Relaxed structures: Im-3m Na(110) on Pm-3m LaZn(110)

6 cells of Na(110) on 4 of LaZn(110), with [1-1-1] along [001]; the film is strained by +3.1% and +3.1% in the plane and −2.3% along its normal. The learned potential PET-MAD placed the film on the substrate, for up to three pairs of terminations. DFT then relaxed up to 6 Å on each side of the interface, with the rest of the substrate held and the rest of the film rigid, and the same atoms of each slab alone.

The interface (La20Na24Zn20), relaxed in r2SCAN+rVV10:
64
Lattice="7.4728 0 0 0 10.5681 0 0 0 35.84" pbc="T T F"
La 3.735 5.269 6.93
La 7.472 5.269 6.93
La 3.735 10.553 6.93
La 7.472 10.553 6.93
Zn 1.872 2.626 7.062
Zn 5.609 2.626 7.062
Zn 1.872 7.91 7.062
Zn 5.609 7.91 7.062
Zn 1.873 0.005 9.439
Zn 5.61 0.005 9.439
Zn 1.873 5.289 9.439
Zn 5.61 5.289 9.439
La 0.002 2.642 9.613
La 3.738 2.642 9.613
La 0.002 7.926 9.613
La 3.738 7.926 9.613
La 0 0 12.165
La 3.736 0 12.165
Zn 1.868 2.642 12.165
Zn 5.605 2.642 12.165
La 0 5.284 12.165
La 3.736 5.284 12.165
Zn 1.868 7.926 12.165
Zn 5.605 7.926 12.165
Zn 1.879 0.014 14.781
Zn 5.598 0.016 14.779
La 7.47 2.638 14.78
La 3.733 2.651 14.774
Zn 1.853 5.279 14.772
Zn 5.605 5.277 14.773
La 3.736 7.924 14.802
La 7.471 7.936 14.793
La 0.02 0.005 17.337
Zn 1.876 2.643 17.335
Zn 5.586 2.645 17.333
La 3.705 5.302 17.324
La 7.443 5.284 17.329
La 3.759 10.556 17.343
Zn 1.845 7.932 17.427
Zn 5.623 7.93 17.428
Na 3.716 2.679 20.03
Na 7.452 2.672 20.031
Na 1.486 6.383 20.447
Na 5.223 6.381 20.445
Na 2.165 9.637 20.499
Na 5.909 9.63 20.497
Na 2.513 4.412 23.146
Na 6.25 4.413 23.144
Na 1.031 0.962 23.185
Na 4.768 0.961 23.179
Na 3.667 7.963 23.313
Na 7.404 7.963 23.316
Na 3.623 2.667 26.132
Na 7.359 2.667 26.132
Na 1.132 6.19 26.132
Na 4.869 6.19 26.132
Na 2.378 9.713 26.132
Na 6.114 9.713 26.132
Na 1.132 0.91 29.02
Na 4.869 0.91 29.02
Na 2.378 4.433 29.02
Na 6.114 4.433 29.02
Na 3.623 7.956 29.02
Na 7.36 7.956 29.02

The strained slab of Im-3m Na(110) alone (Na24), relaxed in r2SCAN+rVV10:
24
Lattice="7.4728 0 0 0 10.5681 0 0 0 22.4" pbc="T T F"
Na 3.611 2.66 6.947
Na 1.116 6.179 6.948
Na 7.347 2.658 6.956
Na 4.851 6.181 6.952
Na 2.367 9.703 6.955
Na 6.101 9.703 6.95
Na 1.114 0.897 9.701
Na 4.85 0.901 9.694
Na 2.361 4.42 9.695
Na 6.098 4.424 9.698
Na 3.612 7.946 9.7
Na 7.348 7.944 9.695
Na 3.609 2.668 12.63
Na 7.345 2.668 12.63
Na 1.118 6.19 12.63
Na 4.854 6.19 12.63
Na 2.363 9.713 12.63
Na 6.1 9.713 12.63
Na 1.118 0.91 15.518
Na 4.854 0.91 15.518
Na 2.364 4.433 15.518
Na 6.1 4.433 15.518
Na 3.609 7.956 15.518
Na 7.345 7.956 15.518
